Relaxed crystal structures

Mn3IrSn (P213), relaxed in r2SCAN:
{"group": "P2_13", "cell": {"a": 6.913}, "sites": [["Mn", "12b", 0.1211, 0.1947, 0.4581], ["Ir", "4a", 0.6937, 0.6937, 0.6937], ["Sn", "4a", 0.0573, 0.0573, 0.0573]]}

Mn7Sn (Amm2), relaxed in r2SCAN:
{"group": "Amm2", "cell": {"a": 4.488, "b": 5.953, "c": 9.498}, "sites": [["Mn", "2a", 0, 0, 0], ["Mn", "2a", 0, 0, 0.4972], ["Mn", "2b", 0.5, 0, 0.693], ["Mn", "4d", 0, 0.2311, 0.7528], ["Mn", "4e", 0.5, 0.248, 0.4455], ["Sn", "2b", 0.5, 0, 0.1946]]}

Mn6Sn (C2/m), relaxed in r2SCAN:
{"group": "C2/m", "cell": {"a": 9.418, "b": 4.418, "c": 5.341, "beta": 94.31}, "sites": [["Mn", "4i", 0.1456, 0, 0.554], ["Mn", "4i", 0.295, 0, 0.15], ["Mn", "4i", 0.4206, 0, 0.6937], ["Sn", "2a", 0, 0, 0]]}

YMn4Sn (F-43m), relaxed in r2SCAN:
{"group": "F-43m", "cell": {"a": 7.595}, "sites": [["Y", "4a", 0, 0, 0], ["Sn", "4c", 0.25, 0.25, 0.25], ["Mn", "16e", 0.6252, 0.6252, 0.6252]]}

MgMnSn (F-43m), relaxed in r2SCAN:
{"group": "F-43m", "cell": {"a": 6.613}, "sites": [["Mn", "4a", 0, 0, 0], ["Mg", "4b", 0.5, 0.5, 0.5], ["Sn", "4c", 0.25, 0.25, 0.25]]}

Mn4Cu3Sn (R-3m), relaxed in r2SCAN:
{"group": "R-3m", "cell": {"a": 5.456, "c": 13.399}, "sites": [["Sn", "3a", 0, 0, 0], ["Cu", "9e", 0.5, 0, 0], ["Mn", "3b", 0, 0, 0.5], ["Mn", "9d", 0.5, 0, 0.5]]}

MnCuSn (F-43m), relaxed in r2SCAN:
{"group": "F-43m", "cell": {"a": 6.024}, "sites": [["Mn", "4a", 0, 0, 0], ["Sn", "4b", 0.5, 0.5, 0.5], ["Cu", "4c", 0.25, 0.25, 0.25]]}

Mn5Sn (P-62m), relaxed in r2SCAN:
{"group": "P-62m", "cell": {"a": 4.879, "c": 4.619}, "sites": [["Sn", "1a", 0, 0, 0], ["Mn", "2c", "1/3", "2/3", 0], ["Mn", "3g", 0.3378, 0, 0.5]]}
